Relaxed crystal structures

CdNiCo3O8 (R-3m), relaxed in r2SCAN+U:
{"group": "R-3m", "cell": {"a": 5.7, "c": 16.295}, "sites": [["Cd", "3a", 0, 0, 0], ["Ni", "3b", 0, 0, 0.5], ["Co", "9d", 0.5, 0, 0.5], ["O", "6c", 0, 0, 0.2259], ["O", "18h", 0.1554, 0.8446, 0.1068]]}

CaNiCo3O8 (R-3m), relaxed in r2SCAN+U:
{"group": "R-3m", "cell": {"a": 5.683, "c": 16.687}, "sites": [["Ca", "3a", 0, 0, 0], ["Ni", "3b", 0, 0, 0.5], ["Co", "9d", 0.5, 0, 0.5], ["O", "6c", 0, 0, 0.2257], ["O", "18h", 0.1551, 0.8449, 0.1082]]}

Ni2Co3O8 (R-3m), relaxed in r2SCAN+U:
{"group": "R-3m", "cell": {"a": 5.708, "c": 14.347}, "sites": [["Ni", "3a", 0, 0, 0], ["Ni", "3b", 0, 0, 0.5], ["Co", "9d", 0.5, 0, 0.5], ["O", "6c", 0, 0, 0.2319], ["O", "18h", 0.1546, 0.8454, 0.0976]]}

Ni4AlO8 (P-1), relaxed in r2SCAN+U:
{"group": "P-1", "cell": {"a": 5.551, "b": 5.582, "c": 5.719, "alpha": 92.01, "beta": 117.77, "gamma": 118.91}, "sites": [["Ni", "1a", 0, 0, 0], ["Ni", "1b", 0, 0, 0.5], ["Ni", "1d", 0.5, 0, 0], ["Ni", "1e", 0.5, 0.5, 0], ["Al", "1c", 0, 0.5, 0], ["O", "2i", 0.04, 0.7733, 0.7951], ["O", "2i", 0.0432, 0.2807, 0.7847], ["O", "2i", 0.4676, 0.2418, 0.1992], ["O", "2i", 0.4803, 0.7472, 0.2077]]}

NiCo3ScO8 (C2/m), relaxed in r2SCAN+U:
{"group": "C2/m", "cell": {"a": 9.889, "b": 5.703, "c": 5.927, "beta": 122.99}, "sites": [["Ni", "2a", 0, 0, 0], ["Co", "2b", 0, 0.5, 0], ["Co", "4e", 0.25, 0.25, 0], ["Sc", "2d", 0, 0.5, 0.5], ["O", "4i", 0.2466, 0, 0.208], ["O", "4i", 0.27, 0, 0.8136], ["O", "8j", 0.0237, 0.2639, 0.7943]]}

Co3ScSnO8 (R-3m), no spin, relaxed in r2SCAN+U:
{"group": "R-3m", "cell": {"a": 5.805, "c": 14.698}, "sites": [["Co", "9d", 0.5, 0, 0.5], ["Sc", "3a", 0, 0, 0], ["Sn", "3b", 0, 0, 0.5], ["O", "6c", 0, 0, 0.2304], ["O", "18h", 0.1567, 0.8433, 0.0963]]}

AgNiMn3O8 (R-3m), relaxed in r2SCAN+U:
{"group": "R-3m", "cell": {"a": 5.754, "c": 16.615}, "sites": [["Ag", "3a", 0, 0, 0], ["Ni", "3b", 0, 0, 0.5], ["Mn", "9d", 0.5, 0, 0.5], ["O", "6c", 0, 0, 0.2251], ["O", "18h", 0.1583, 0.8417, 0.1068]]}

Cu2Ni3O8 (R-3m), relaxed in r2SCAN+U:
{"group": "R-3m", "cell": {"a": 5.654, "c": 14.464}, "sites": [["Cu", "3a", 0, 0, 0], ["Cu", "3b", 0, 0, 0.5], ["Ni", "9d", 0.5, 0, 0.5], ["O", "6c", 0, 0, 0.2325], ["O", "18h", 0.1545, 0.8455, 0.0971]]}

Cu2Ni3O8 (C2/m), relaxed in r2SCAN+U:
{"group": "C2/m", "cell": {"a": 9.852, "b": 5.61, "c": 5.575, "beta": 118.93}, "sites": [["Cu", "2b", 0, 0.5, 0], ["Cu", "2c", 0, 0, 0.5], ["Ni", "2d", 0, 0.5, 0.5], ["Ni", "4f", 0.25, 0.25, 0.5], ["O", "4i", 0.2197, 0, 0.6873], ["O", "4i", 0.2833, 0, 0.3098], ["O", "8j", 0.0348, 0.267, 0.2771]]}

CuNi4O8 (R-3m), relaxed in r2SCAN+U:
{"group": "R-3m", "cell": {"a": 5.65, "c": 14.402}, "sites": [["Cu", "3a", 0, 0, 0], ["Ni", "3b", 0, 0, 0.5], ["Ni", "9d", 0.5, 0, 0.5], ["O", "6c", 0, 0, 0.2326], ["O", "18h", 0.1549, 0.8451, 0.0967]]}

CuNi4O8 (C2/m), relaxed in r2SCAN+U:
{"group": "C2/m", "cell": {"a": 9.806, "b": 5.631, "c": 5.613, "beta": 119.32}, "sites": [["Cu", "2b", 0, 0.5, 0], ["Ni", "2c", 0, 0, 0.5], ["Ni", "2d", 0, 0.5, 0.5], ["Ni", "4f", 0.25, 0.25, 0.5], ["O", "4i", 0.2293, 0, 0.6956], ["O", "4i", 0.2795, 0, 0.3064], ["O", "8j", 0.0315, 0.2718, 0.2906]]}

CuNi4O8 (R-3m), relaxed in r2SCAN:
{"group": "R-3m", "cell": {"a": 5.627, "c": 14.515}, "sites": [["Cu", "3a", 0, 0, 0], ["Ni", "3b", 0, 0, 0.5], ["Ni", "9d", 0.5, 0, 0.5], ["O", "6c", 0, 0, 0.2319], ["O", "18h", 0.1561, 0.8439, 0.0979]]}

CuNi4O8 (C2/m), relaxed in r2SCAN+U:
{"group": "C2/m", "cell": {"a": 9.932, "b": 5.593, "c": 5.767, "beta": 124.52}, "sites": [["Ni", "2b", 0, 0.5, 0], ["Cu", "2c", 0, 0, 0.5], ["Ni", "2d", 0, 0.5, 0.5], ["Ni", "4f", 0.25, 0.25, 0.5], ["O", "4i", 0.2531, 0, 0.7163], ["O", "4i", 0.2557, 0, 0.2919], ["O", "8j", 0.0233, 0.2638, 0.2939]]}

CuNi4O8 (Cm), relaxed in r2SCAN+U:
{"group": "Cm", "cell": {"a": 9.406, "b": 5.567, "c": 4.792, "beta": 99.67}, "sites": [["Cu", "2a", 0.7135, 0, 0.6095], ["Ni", "2a", 0.2881, 0, 0.4644], ["Ni", "2a", -0.0013, 0, 0.5415], ["Ni", "4b", -0.0034, 0.2522, 0.0421], ["O", "4b", 0.1149, 0.2306, 0.3986], ["O", "4b", 0.8801, 0.2256, 0.6809], ["O", "2a", 0.0997, 0, 0.9052], ["O", "2a", 0.8951, 0, 0.1813], ["O", "2a", 0.6004, 0, 0.928], ["O", "2a", 0.387, 0, 0.1427]]}
